Relaxed surfaces of Mn8InSn3S16 (Pmmm)

Miller indices refer to the conventional cell with roughly a = 7.4 Å, b = 10.4 Å, c = 7.3 Å. A slab's termination, or an adsorbate's site, needn't be the most stable one. Unless it was free, the lattice is the bulk crystal's, which may come from another functional.

A (101) slab (2 In, 16 Mn, 32 S and 6 Sn atoms, net moment 0.2 μB), relaxed in r2SCAN with the first 28 atoms held:
56
Lattice="10.295 0 0 0 10.4149 0 0 0 22.2425" pbc="T T F"
Mn 2.55 0.003 9.795
Mn 7.745 0.003 9.795
S 2.615 2.612 9.825
Sn 5.148 2.612 9.825
S 7.68 2.612 9.825
S 5.148 5.181 9.785
S 0 5.267 9.823
Sn 0 7.819 9.825
S 2.553 7.819 9.825
S 7.742 7.819 9.825
S 0 10.371 9.827
S 5.148 0.042 9.865
Mn 2.55 5.22 9.855
Mn 7.745 5.22 9.855
S 2.617 0.016 12.429
Sn 5.148 0.016 12.429
S 7.678 0.016 12.429
S 5.148 2.58 12.395
Mn 2.55 2.65 12.433
Mn 7.745 2.65 12.433
In 0 5.224 12.429
S 2.611 5.224 12.429
S 7.684 5.224 12.429
S 0 7.829 12.377
Mn 2.55 7.797 12.424
Mn 7.745 7.797 12.424
S 0 2.618 12.48
S 5.148 7.867 12.463
S 0 2.392 6.644
S 5.148 7.56 6.694
S 5.148 2.687 7.165
S 0 7.866 7.188
In 0 0.005 7.278
Mn 2.366 2.589 7.335
Mn 7.929 2.589 7.335
S 2.623 5.186 7.272
Sn 5.148 5.208 7.325
S 7.672 5.186 7.272
Mn 2.716 7.877 7.342
Mn 7.579 7.877 7.342
S 2.613 10.406 7.299
S 7.682 10.406 7.299
Mn 2.38 -0.001 14.941
Mn 7.915 -0.001 14.941
Sn 0 2.644 14.947
Mn 2.739 5.182 14.922
Mn 7.556 5.182 14.922
Sn 5.148 7.836 14.941
S 2.548 2.629 14.988
S 7.747 2.629 14.988
S 2.618 7.872 14.999
S 7.677 7.872 14.999
S 5.148 10.361 15.085
S 0 5.115 15.182
S 5.148 5.506 15.632
S 0 0.318 15.677

A (010) slab (2 In, 16 Mn, 32 S and 6 Sn atoms), relaxed in r2SCAN with the first 28 atoms held:
56
Lattice="10.4149 0 0 -0.0321 10.4149 0 0 0 22.0848" pbc="T T F"
Mn 2.573 0.005 9.72
Mn -0.003 2.573 9.72
S 2.596 2.604 9.723
Mn 5.195 2.634 9.72
Mn 2.618 5.203 9.72
Mn 7.765 5.212 9.72
Mn 5.188 7.781 9.72
S 7.787 7.811 9.723
Mn 10.386 7.841 9.72
Mn 7.809 10.41 9.72
S 0 0 9.781
S 5.207 0 9.787
S 7.803 2.604 9.785
S -0.016 5.207 9.787
S 5.191 5.207 9.781
S 2.58 7.811 9.785
Sn 5.207 0 12.318
S 7.771 0.034 12.318
S 5.234 2.564 12.318
Sn 7.803 2.604 12.318
S 10.373 2.644 12.318
Sn -0.016 5.207 12.318
S 2.548 5.242 12.318
S 7.835 5.173 12.318
S 0.01 7.771 12.318
Sn 2.58 7.811 12.318
S 5.149 7.851 12.318
S 2.612 10.381 12.318
In 0 0 7.228
S 2.572 0.081 7.19
S 0.074 2.572 7.19
S 5.118 2.635 7.19
S 2.62 5.126 7.19
In 5.191 5.207 7.228
S 7.763 5.289 7.19
S 5.265 7.78 7.19
S 10.309 7.843 7.19
S 7.811 10.333 7.19
Sn 2.596 2.604 7.288
Sn 7.787 7.811 7.288
Mn 2.46 0.145 14.794
Mn 0.137 2.46 14.794
Mn 5.054 2.747 14.794
Mn 2.732 5.062 14.794
Mn 7.651 5.353 14.794
Mn 5.329 7.668 14.794
Mn 10.245 7.955 14.794
Mn 7.923 10.27 14.794
S 5.207 0 14.888
S 7.803 2.604 14.889
S -0.016 5.207 14.888
S 2.58 7.811 14.889
S 0 0 15.25
S 5.191 5.207 15.25
S 2.596 2.604 15.296
S 7.787 7.811 15.296

A (100) slab (4 In, 32 Mn, 64 S and 12 Sn atoms), relaxed in r2SCAN with the first 56 atoms held:
112
Lattice="10.295 0 0 0 14.7062 0 0 0 27.3002" pbc="T T F"
In 0 0 10.858
S 2.611 0 10.858
S 7.684 0 10.858
Sn 0 3.677 10.858
S 2.553 3.677 10.858
S 7.742 3.677 10.858
In 0 7.353 10.858
S 2.611 7.353 10.858
S 7.684 7.353 10.858
Sn 0 11.03 10.858
S 2.553 11.03 10.858
S 7.742 11.03 10.858
Mn 2.55 1.82 12.677
Mn 7.745 1.82 12.677
S 0 1.876 12.667
S 0 5.477 12.667
Mn 2.55 5.533 12.677
Mn 7.745 5.533 12.677
S 0 9.229 12.667
Mn 2.55 9.173 12.677
Mn 7.745 9.173 12.677
S 0 12.83 12.667
Mn 2.55 12.886 12.677
Mn 7.745 12.886 12.677
S 5.148 1.842 12.754
S 5.148 5.511 12.754
S 5.148 9.195 12.754
S 5.148 12.864 12.754
S 2.615 0 14.546
Sn 5.148 0 14.546
S 7.68 0 14.546
S 2.617 3.677 14.546
Sn 5.148 3.677 14.546
S 7.678 3.677 14.546
S 2.615 7.353 14.546
Sn 5.148 7.353 14.546
S 7.68 7.353 14.546
S 2.617 11.03 14.546
Sn 5.148 11.03 14.546
S 7.678 11.03 14.546
S 5.148 1.842 16.337
S 5.148 5.511 16.337
S 5.148 9.195 16.337
S 5.148 12.864 16.337
Mn 2.55 1.82 16.414
Mn 7.745 1.82 16.414
S 0 1.876 16.425
S 0 5.477 16.425
Mn 2.55 5.533 16.414
Mn 7.745 5.533 16.414
S 0 9.229 16.425
Mn 2.55 9.173 16.414
Mn 7.745 9.173 16.414
S 0 12.83 16.425
Mn 2.55 12.886 16.414
Mn 7.745 12.886 16.414
Sn 5.15 7.241 7.024
Sn 5.15 14.594 7.025
Sn 5.149 3.633 7.288
Sn 5.149 10.986 7.288
S 2.55 3.618 7.47
S 7.749 3.615 7.469
S 2.469 7.089 7.458
S 7.832 7.091 7.458
S 2.55 10.971 7.47
S 7.749 10.968 7.468
S 2.47 14.442 7.458
S 7.832 14.443 7.458
Mn 2.548 1.698 8.905
S 5.15 1.703 8.895
Mn 7.748 1.698 8.905
Mn 2.548 9.051 8.905
S 5.149 9.056 8.895
Mn 7.748 9.051 8.905
Mn 2.569 5.449 9.028
Mn 7.731 5.449 9.025
S 5.154 5.508 8.964
Mn 2.569 12.802 9.028
Mn 7.732 12.801 9.025
S 5.155 12.861 8.965
S 0 1.857 9.06
S 10.291 5.456 9.069
S 0 9.21 9.06
S 10.29 12.809 9.069
S 2.616 3.674 18.073
S 7.664 10.964 18.146
S 2.627 11.093 18.14
S 7.552 0.025 18.21
S 7.638 3.686 18.232
S 7.589 7.344 18.245
S 2.776 7.377 18.16
S 2.713 14.677 18.192
Sn 0.03 3.678 18.304
In 0.048 7.363 18.335
Sn 10.293 11.033 18.311
In 10.276 14.703 18.341
Mn 6.098 1.841 18.839
Mn 6.116 9.172 18.824
Mn 4.183 12.875 18.806
Mn 6.112 5.534 18.86
Mn 2.693 5.507 19.735
Mn 2.691 1.849 19.771
Mn 2.748 9.255 19.768
Mn 7.539 12.808 19.795
S 0.273 1.877 20.055
S 0.275 5.479 20.054
S 0.315 9.249 20.056
S 9.966 12.821 20.056
S 4.787 2.258 20.646
S 4.775 5.102 20.644
S 4.857 9.589 20.658
S 5.421 12.463 20.656

A (121) slab (4 In, 32 Mn, 64 S and 12 Sn atoms, net moment 0.7 μB), relaxed in r2SCAN with the first 56 atoms held:
112
Lattice="10.4149 0 0 0.0321 14.6443 0 0 0 30.874" pbc="T T F"
In 5.191 3.534 12.692
S 7.797 3.497 12.728
S 2.586 3.571 12.656
S 2.596 7.18 12.677
Mn 5.195 7.157 12.697
S 7.803 7.224 12.721
Mn 10.411 7.2 12.654
S 7.771 10.832 12.716
S 2.644 10.88 12.668
Sn 5.207 10.856 12.692
S 2.612 14.488 12.663
S 7.819 14.532 12.707
Mn 10.418 14.512 12.73
Mn 5.22 14.555 12.687
S 5.235 1.681 14.524
Sn 7.787 1.682 14.522
S 10.339 1.683 14.521
Mn 2.618 5.33 14.503
Mn 7.765 5.324 14.509
S 5.191 5.37 14.549
S 5.234 9.033 14.494
Sn 7.803 9.004 14.522
S 5.207 12.635 14.492
S 10.415 12.639 14.496
Mn 2.573 12.679 14.542
Mn 7.841 12.685 14.536
S 10.399 5.374 14.553
S 10.373 8.976 14.551
Mn 5.188 3.497 16.315
S 7.787 3.477 16.338
S 7.835 7.177 16.329
S 7.803 10.785 16.323
Mn 10.411 10.852 16.348
S 7.81 14.511 16.317
S 2.58 3.521 16.382
Mn 10.386 3.454 16.357
S 2.548 7.128 16.377
Sn 10.399 7.153 16.353
S 2.596 10.829 16.368
Mn 5.195 10.809 16.391
S 2.605 14.438 16.389
In 10.415 14.475 16.353
Mn 2.541 1.62 18.17
Mn 7.809 1.627 18.163
S 5.175 1.67 18.214
S 10.383 1.666 18.21
Sn 2.58 5.301 18.183
S 5.149 5.273 18.211
S 10.425 5.329 18.155
S 5.191 8.935 18.156
S 10.399 8.932 18.153
Mn 2.618 8.982 18.197
Mn 7.765 8.975 18.203
S 0.043 12.622 18.185
Sn 2.596 12.623 18.183
S 5.148 12.624 18.182
S 5.062 5.006 7.308
S 0.314 5.274 7.331
S 0.091 1.968 7.396
Mn 2.709 5.378 7.587
S 7.956 7.907 8.78
Mn 10.165 3.603 8.943
Mn 6.647 5.954 8.87
Mn 5.252 3.442 9.044
S 2.52 14.565 9.035
Sn 10.316 0.216 9.109
S 2.875 3.474 9.144
S 7.598 3.741 9.135
In 10.317 7.107 9.067
S 2.556 7.342 9.105
S 7.881 0.058 9.238
S 0.1 12.838 10.749
Mn 2.611 1.678 10.847
S 5.257 1.723 10.78
Mn 7.796 1.801 10.766
S 0.034 5.274 10.841
S 10.353 1.946 10.889
Sn 2.576 5.384 10.872
S 5.16 5.488 10.894
S 0.069 8.973 10.893
Mn 7.92 8.989 10.931
S 5.109 12.704 10.908
Sn 2.597 12.858 10.867
Mn 2.564 8.964 11.047
S 5.161 9.027 10.977
Mn 5.205 7.228 19.844
Sn 5.143 3.366 19.947
S 2.598 7.106 19.948
Mn 10.392 14.32 19.925
S 7.648 3.445 20.015
S 2.641 3.459 19.954
Mn 10.4 7.23 19.987
S 2.587 10.771 20.023
In 5.209 10.804 19.989
S 7.829 10.853 19.952
S 7.77 7.21 20.081
S 2.576 14.413 20.066
Mn 5.305 14.566 20.064
S 7.936 14.489 20.417
Sn 7.851 9.119 21.723
Mn 8.243 12.466 21.79
S 5.075 12.824 21.799
S 5.152 1.76 21.855
S 5.317 8.824 21.856
Mn 2.732 12.81 21.868
S 0.272 12.839 21.97
Sn 7.712 1.897 22.055
S 10.213 8.487 22.136
Mn 1.069 10.483 22.073
Mn 5.12 10.856 23.239
S 7.561 10.901 23.523
S 2.781 11.245 23.594

A (010) slab (4 In, 32 Mn, 64 S and 12 Sn atoms), relaxed in r2SCAN:
112
Lattice="14.7062 0 0 0 14.7516 0 0 0 24.635" pbc="T T F"
S 1.879 1.761 7.135
S 5.474 1.761 7.135
S 9.232 1.761 7.135
S 12.827 1.761 7.135
S 1.879 12.991 7.135
S 5.474 12.991 7.135
S 9.232 12.991 7.135
S 12.827 12.991 7.135
In 0 0 7.265
In 7.353 0 7.265
Sn 3.677 0 7.367
Sn 11.03 0 7.367
S 3.677 7.376 9.408
S 11.03 7.376 9.408
S 0 7.376 9.548
S 7.353 7.376 9.548
Mn 1.801 1.879 9.6
Mn 5.552 1.879 9.6
Mn 9.154 1.879 9.6
Mn 12.905 1.879 9.6
Mn 1.801 12.873 9.6
Mn 5.552 12.873 9.6
Mn 9.154 12.873 9.6
Mn 12.905 12.873 9.6
S 0 0 9.83
S 3.677 0 9.823
S 7.353 0 9.83
S 11.03 0 9.823
S 0 3.812 9.766
S 3.677 3.82 9.771
S 7.353 3.812 9.766
S 11.03 3.82 9.771
S 0 10.94 9.766
S 3.677 10.931 9.771
S 7.353 10.94 9.766
S 11.03 10.931 9.771
Mn 1.853 5.768 9.939
Mn 5.501 5.768 9.939
Mn 9.206 5.768 9.939
Mn 12.854 5.768 9.939
Mn 1.853 8.984 9.939
Mn 5.501 8.984 9.939
Mn 9.206 8.984 9.939
Mn 12.854 8.984 9.939
S 1.842 1.897 12.202
S 5.511 1.897 12.202
S 9.195 1.897 12.202
S 12.864 1.897 12.202
S 1.842 12.854 12.202
S 5.511 12.854 12.202
S 9.195 12.854 12.202
S 12.864 12.854 12.202
Sn 0 3.688 12.318
Sn 3.677 3.688 12.318
Sn 7.353 3.688 12.318
Sn 11.03 3.688 12.318
Sn 0 11.064 12.318
Sn 3.677 11.064 12.318
Sn 7.353 11.064 12.318
Sn 11.03 11.064 12.318
S 1.842 5.478 12.433
S 5.511 5.478 12.433
S 9.195 5.478 12.433
S 12.864 5.478 12.433
S 1.842 9.273 12.433
S 5.511 9.273 12.433
S 9.195 9.273 12.433
S 12.864 9.273 12.433
Mn 1.853 1.608 14.696
Mn 5.501 1.608 14.696
Mn 9.206 1.608 14.696
Mn 12.854 1.608 14.696
Mn 1.853 13.143 14.696
Mn 5.501 13.143 14.696
Mn 9.206 13.143 14.696
Mn 12.854 13.143 14.696
S 0 7.376 14.805
S 3.677 7.376 14.812
S 7.353 7.376 14.805
S 11.03 7.376 14.812
S 0 3.564 14.869
S 3.677 3.555 14.864
S 7.353 3.564 14.869
S 11.03 3.555 14.864
S 0 11.188 14.869
S 3.677 11.196 14.864
S 7.353 11.188 14.869
S 11.03 11.196 14.864
Mn 1.801 5.497 15.035
Mn 5.552 5.497 15.035
Mn 9.154 5.497 15.035
Mn 12.905 5.497 15.035
Mn 1.801 9.255 15.035
Mn 5.552 9.255 15.035
Mn 9.154 9.255 15.035
Mn 12.905 9.255 15.035
S 0 0 15.087
S 7.353 0 15.087
S 3.677 0 15.227
S 11.03 0 15.227
Sn 3.677 7.376 17.268
Sn 11.03 7.376 17.268
In 0 7.376 17.37
In 7.353 7.376 17.37
S 1.879 5.615 17.5
S 5.474 5.615 17.5
S 9.232 5.615 17.5
S 12.827 5.615 17.5
S 1.879 9.136 17.5
S 5.474 9.136 17.5
S 9.232 9.136 17.5
S 12.827 9.136 17.5
